Relaxed crystal structures

Fe24TeS47 (Pm), relaxed in r2SCAN:
{"group": "Pm", "cell": {"a": 8.905, "b": 10.175, "c": 10.843, "beta": 89.79}, "sites": [["Te", "1a", 0.1004, 0, 0.1871], ["Fe", "1a", 0.9928, 0, 0.9881], ["Fe", "1a", 0.499, 0, 0.0003], ["Fe", "1a", -0.0008, 0, 0.5018], ["Fe", "1a", 0.5005, 0, 0.5002], ["S", "1a", 0.5994, 0, 0.1889], ["S", "1a", 0.1013, 0, 0.6871], ["S", "1a", 0.5999, 0, 0.6883], ["S", "1a", 0.402, 0, 0.3121], ["S", "1a", 0.885, 0, 0.3193], ["S", "1a", 0.3984, 0, 0.8112], ["S", "1a", 0.896, 0, 0.8055], ["Fe", "2c", 0, 0.3333, -0.0008], ["Fe", "2c", 0.4997, 0.3341, -0.0007], ["Fe", "2c", 0.0005, 0.3335, 0.5001], ["Fe", "2c", 0.5014, 0.3344, 0.5007], ["S", "2c", 0.1029, 0.3354, 0.1889], ["S", "2c", 0.6022, 0.3353, 0.1882], ["S", "2c", 0.1007, 0.3337, 0.6886], ["S", "2c", 0.6004, 0.334, 0.689], ["S", "2c", 0.4037, 0.3374, 0.3122], ["S", "2c", 0.9002, 0.3332, 0.311], ["S", "2c", 0.3989, 0.3337, 0.8111], ["S", "2c", 0.899, 0.3335, 0.8106], ["Fe", "2c", 0.2578, 0.1757, 0.2526], ["Fe", "2c", 0.7462, 0.1681, 0.2502], ["Fe", "2c", 0.2499, 0.1671, 0.7496], ["Fe", "2c", 0.7489, 0.167, 0.7486], ["S", "2c", 0.3527, 0.1688, 0.0618], ["S", "2c", 0.8478, 0.1663, 0.0583], ["S", "2c", 0.3516, 0.1675, 0.5615], ["S", "2c", 0.8509, 0.1675, 0.5613], ["S", "2c", 0.1515, 0.1685, 0.4393], ["S", "2c", 0.6479, 0.1683, 0.4392], ["S", "2c", 0.1465, 0.1672, 0.9355], ["S", "2c", 0.6477, 0.1674, 0.9376], ["Fe", "1b", 0.2513, 0.5, 0.2501], ["Fe", "1b", 0.7521, 0.5, 0.2494], ["Fe", "1b", 0.2497, 0.5, 0.7501], ["Fe", "1b", 0.7501, 0.5, 0.7499], ["S", "1b", 0.351, 0.5, 0.0609], ["S", "1b", 0.8515, 0.5, 0.0609], ["S", "1b", 0.3509, 0.5, 0.5616], ["S", "1b", 0.8512, 0.5, 0.5611], ["S", "1b", 0.1502, 0.5, 0.439], ["S", "1b", 0.6515, 0.5, 0.4393], ["S", "1b", 0.1492, 0.5, 0.9386], ["S", "1b", 0.6498, 0.5, 0.9385]]}

FeTeS (Pmn21), relaxed in r2SCAN:
{"group": "Pmn2_1", "cell": {"a": 3.655, "b": 4.844, "c": 5.851}, "sites": [["Fe", "2a", 0, 0.7244, 0], ["Te", "2a", 0, 0.9648, 0.3732], ["S", "2a", 0, 0.5375, 0.6357]]}

CoFe23SbS47 (Pm), relaxed in r2SCAN:
{"group": "Pm", "cell": {"a": 8.903, "b": 10.174, "c": 10.839, "beta": 89.7}, "sites": [["Sb", "1a", 0.1008, 0, 0.1882], ["Co", "1a", 0.9911, 0, 0.9865], ["Fe", "1a", 0.4989, 0, 0.0006], ["Fe", "1a", -0.0006, 0, 0.5022], ["Fe", "1a", 0.5001, 0, 0.5002], ["S", "1a", 0.599, 0, 0.1894], ["S", "1a", 0.1012, 0, 0.6866], ["S", "1a", 0.5992, 0, 0.6879], ["S", "1a", 0.4003, 0, 0.3116], ["S", "1a", 0.8848, 0, 0.3189], ["S", "1a", 0.3983, 0, 0.8114], ["S", "1a", 0.8948, 0, 0.8029], ["Fe", "2c", 0.0002, 0.3326, -0.0007], ["Fe", "2c", 0.4998, 0.3339, -0.0006], ["Fe", "2c", 0.0005, 0.3333, 0.4998], ["Fe", "2c", 0.5018, 0.3346, 0.5011], ["S", "2c", 0.104, 0.3352, 0.1892], ["S", "2c", 0.6028, 0.3358, 0.1884], ["S", "2c", 0.1005, 0.3335, 0.6883], ["S", "2c", 0.6002, 0.334, 0.6891], ["S", "2c", 0.4048, 0.3379, 0.3126], ["S", "2c", 0.9005, 0.3332, 0.3109], ["S", "2c", 0.3988, 0.3336, 0.8114], ["S", "2c", 0.8989, 0.3334, 0.8105], ["Fe", "2c", 0.2591, 0.1774, 0.2524], ["Fe", "2c", 0.746, 0.1683, 0.25], ["Fe", "2c", 0.2491, 0.1666, 0.75], ["Fe", "2c", 0.7486, 0.167, 0.7484], ["S", "2c", 0.3526, 0.1682, 0.0637], ["S", "2c", 0.8486, 0.1664, 0.0598], ["S", "2c", 0.3513, 0.1679, 0.5614], ["S", "2c", 0.8507, 0.1675, 0.5607], ["S", "2c", 0.1513, 0.1682, 0.4377], ["S", "2c", 0.6475, 0.1685, 0.4389], ["S", "2c", 0.1473, 0.1674, 0.9359], ["S", "2c", 0.6476, 0.1668, 0.9375], ["Fe", "1b", 0.2515, 0.5, 0.2501], ["Fe", "1b", 0.7532, 0.5, 0.2492], ["Fe", "1b", 0.2495, 0.5, 0.7502], ["Fe", "1b", 0.7499, 0.5, 0.7502], ["S", "1b", 0.3512, 0.5, 0.0611], ["S", "1b", 0.8521, 0.5, 0.0611], ["S", "1b", 0.3511, 0.5, 0.5616], ["S", "1b", 0.8513, 0.5, 0.561], ["S", "1b", 0.1504, 0.5, 0.4388], ["S", "1b", 0.652, 0.5, 0.4395], ["S", "1b", 0.1492, 0.5, 0.9386], ["S", "1b", 0.65, 0.5, 0.9387]]}

Fe23RuTeS47 (Pm), relaxed in r2SCAN:
{"group": "Pm", "cell": {"a": 8.925, "b": 10.209, "c": 10.874, "beta": 89.75}, "sites": [["Te", "1a", 0.1029, 0, 0.1941], ["Ru", "1a", 0.993, 0, 0.989], ["Fe", "1a", 0.4988, 0, 0.0003], ["Fe", "1a", -0.001, 0, 0.5017], ["Fe", "1a", 0.5004, 0, 0.5003], ["S", "1a", 0.5994, 0, 0.1888], ["S", "1a", 0.1016, 0, 0.6859], ["S", "1a", 0.5988, 0, 0.6878], ["S", "1a", 0.403, 0, 0.3126], ["S", "1a", 0.8834, 0, 0.3201], ["S", "1a", 0.398, 0, 0.8112], ["S", "1a", 0.8928, 0, 0.7986], ["Fe", "2c", -0.0001, 0.3358, -0.0007], ["Fe", "2c", 0.4995, 0.3345, -0.0007], ["Fe", "2c", 0.0004, 0.3337, 0.5001], ["Fe", "2c", 0.5013, 0.3347, 0.5008], ["S", "2c", 0.1027, 0.3358, 0.1892], ["S", "2c", 0.6016, 0.336, 0.1886], ["S", "2c", 0.1007, 0.334, 0.6884], ["S", "2c", 0.6002, 0.3346, 0.6889], ["S", "2c", 0.4038, 0.3381, 0.3124], ["S", "2c", 0.8999, 0.3335, 0.3112], ["S", "2c", 0.3993, 0.3344, 0.8108], ["S", "2c", 0.8991, 0.3338, 0.8104], ["Fe", "2c", 0.2587, 0.1766, 0.2537], ["Fe", "2c", 0.7451, 0.169, 0.2505], ["Fe", "2c", 0.2508, 0.1681, 0.7493], ["Fe", "2c", 0.748, 0.1675, 0.7472], ["S", "2c", 0.3531, 0.1698, 0.0622], ["S", "2c", 0.844, 0.1716, 0.0595], ["S", "2c", 0.3517, 0.1677, 0.5615], ["S", "2c", 0.8504, 0.1679, 0.5607], ["S", "2c", 0.1518, 0.1691, 0.4398], ["S", "2c", 0.6476, 0.1685, 0.4393], ["S", "2c", 0.1502, 0.1724, 0.9351], ["S", "2c", 0.6466, 0.1685, 0.9373], ["Fe", "1b", 0.251, 0.5, 0.2505], ["Fe", "1b", 0.7519, 0.5, 0.2495], ["Fe", "1b", 0.2498, 0.5, 0.75], ["Fe", "1b", 0.7501, 0.5, 0.7496], ["S", "1b", 0.3509, 0.5, 0.0611], ["S", "1b", 0.8511, 0.5, 0.0609], ["S", "1b", 0.3508, 0.5, 0.5615], ["S", "1b", 0.851, 0.5, 0.561], ["S", "1b", 0.1501, 0.5, 0.4391], ["S", "1b", 0.6514, 0.5, 0.4395], ["S", "1b", 0.1494, 0.5, 0.9387], ["S", "1b", 0.6496, 0.5, 0.9383]]}

Fe24TeS47 (Pm), relaxed in HSEsol:
{"group": "Pm", "cell": {"a": 8.768, "b": 10.106, "c": 10.745, "beta": 89.85}, "sites": [["Te", "1a", 0.0984, 0, 0.1885], ["Fe", "1a", 0.9936, 0, 0.9883], ["Fe", "1a", 0.4988, 0, -0.0002], ["Fe", "1a", -0.0014, 0, 0.5017], ["Fe", "1a", 0.5003, 0, 0.5002], ["S", "1a", 0.596, 0, 0.1907], ["S", "1a", 0.0981, 0, 0.6894], ["S", "1a", 0.5965, 0, 0.6905], ["S", "1a", 0.4046, 0, 0.3099], ["S", "1a", 0.8851, 0, 0.3189], ["S", "1a", 0.4019, 0, 0.8087], ["S", "1a", 0.8997, 0, 0.8033], ["Fe", "2c", 0, 0.3332, -0.0005], ["Fe", "2c", 0.4998, 0.3342, -0.0009], ["Fe", "2c", 0.0005, 0.3335, 0.5001], ["Fe", "2c", 0.5011, 0.3345, 0.5007], ["S", "2c", 0.099, 0.3353, 0.1911], ["S", "2c", 0.5988, 0.3354, 0.1899], ["S", "2c", 0.0973, 0.3335, 0.6907], ["S", "2c", 0.5971, 0.3341, 0.6911], ["S", "2c", 0.4068, 0.3375, 0.3101], ["S", "2c", 0.9035, 0.3332, 0.3089], ["S", "2c", 0.4023, 0.3339, 0.8088], ["S", "2c", 0.9024, 0.3333, 0.8086], ["Fe", "2c", 0.2578, 0.1756, 0.2525], ["Fe", "2c", 0.7461, 0.168, 0.2502], ["Fe", "2c", 0.2502, 0.1671, 0.7495], ["Fe", "2c", 0.7488, 0.1672, 0.7486], ["S", "2c", 0.3481, 0.169, 0.0588], ["S", "2c", 0.845, 0.1659, 0.0564], ["S", "2c", 0.348, 0.1675, 0.5593], ["S", "2c", 0.8469, 0.1677, 0.5591], ["S", "2c", 0.1544, 0.1683, 0.4411], ["S", "2c", 0.6512, 0.1685, 0.4415], ["S", "2c", 0.1512, 0.1674, 0.9384], ["S", "2c", 0.6507, 0.1673, 0.9396], ["Fe", "1b", 0.2512, 0.5, 0.2502], ["Fe", "1b", 0.7519, 0.5, 0.2493], ["Fe", "1b", 0.2497, 0.5, 0.75], ["Fe", "1b", 0.7502, 0.5, 0.7499], ["S", "1b", 0.3473, 0.5, 0.0587], ["S", "1b", 0.848, 0.5, 0.0586], ["S", "1b", 0.3474, 0.5, 0.5594], ["S", "1b", 0.848, 0.5, 0.559], ["S", "1b", 0.1535, 0.5, 0.441], ["S", "1b", 0.6544, 0.5, 0.4412], ["S", "1b", 0.1526, 0.5, 0.9409], ["S", "1b", 0.6532, 0.5, 0.9406]]}

Fe24PoS47 (Pm), relaxed in r2SCAN:
{"group": "Pm", "cell": {"a": 8.923, "b": 10.19, "c": 10.861, "beta": 89.7}, "sites": [["Po", "1a", 0.1006, 0, 0.1859], ["Fe", "1a", 0.9898, 0, 0.9835], ["Fe", "1a", 0.4987, 0, 0.0004], ["Fe", "1a", 0.9989, 0, 0.5018], ["Fe", "1a", 0.5008, 0, 0.5004], ["S", "1a", 0.5991, 0, 0.1888], ["S", "1a", 0.1015, 0, 0.6862], ["S", "1a", 0.5996, 0, 0.6881], ["S", "1a", 0.4031, 0, 0.3127], ["S", "1a", 0.88, 0, 0.3219], ["S", "1a", 0.398, 0, 0.8113], ["S", "1a", 0.8946, 0, 0.8034], ["Fe", "2c", -0.0002, 0.3333, 0.9988], ["Fe", "2c", 0.4996, 0.3343, 0.999], ["Fe", "2c", 0.0008, 0.3335, 0.5001], ["Fe", "2c", 0.5018, 0.3347, 0.5009], ["S", "2c", 0.1035, 0.336, 0.1889], ["S", "2c", 0.6028, 0.3359, 0.1879], ["S", "2c", 0.1007, 0.3338, 0.6884], ["S", "2c", 0.6002, 0.3342, 0.689], ["S", "2c", 0.405, 0.3387, 0.3125], ["S", "2c", 0.9005, 0.3331, 0.3109], ["S", "2c", 0.3987, 0.3339, 0.8111], ["S", "2c", 0.8988, 0.3336, 0.8103], ["Fe", "2c", 0.261, 0.1789, 0.2537], ["Fe", "2c", 0.7452, 0.1684, 0.2503], ["Fe", "2c", 0.2499, 0.1672, 0.7494], ["Fe", "2c", 0.7486, 0.1672, 0.7479], ["S", "2c", 0.3536, 0.1694, 0.0623], ["S", "2c", 0.8466, 0.1663, 0.0571], ["S", "2c", 0.3519, 0.1678, 0.5617], ["S", "2c", 0.851, 0.1678, 0.5612], ["S", "2c", 0.1523, 0.1692, 0.4393], ["S", "2c", 0.6475, 0.1689, 0.4392], ["S", "2c", 0.1449, 0.1673, 0.9341], ["S", "2c", 0.647, 0.1677, 0.9371], ["Fe", "1b", 0.2519, 0.5, 0.2502], ["Fe", "1b", 0.7529, 0.5, 0.2491], ["Fe", "1b", 0.2496, 0.5, 0.75], ["Fe", "1b", 0.7501, 0.5, 0.7498], ["S", "1b", 0.3511, 0.5, 0.0608], ["S", "1b", 0.8517, 0.5, 0.0606], ["S", "1b", 0.351, 0.5, 0.5617], ["S", "1b", 0.8513, 0.5, 0.561], ["S", "1b", 0.1506, 0.5, 0.439], ["S", "1b", 0.6521, 0.5, 0.4394], ["S", "1b", 0.1491, 0.5, 0.9385], ["S", "1b", 0.6499, 0.5, 0.9383]]}
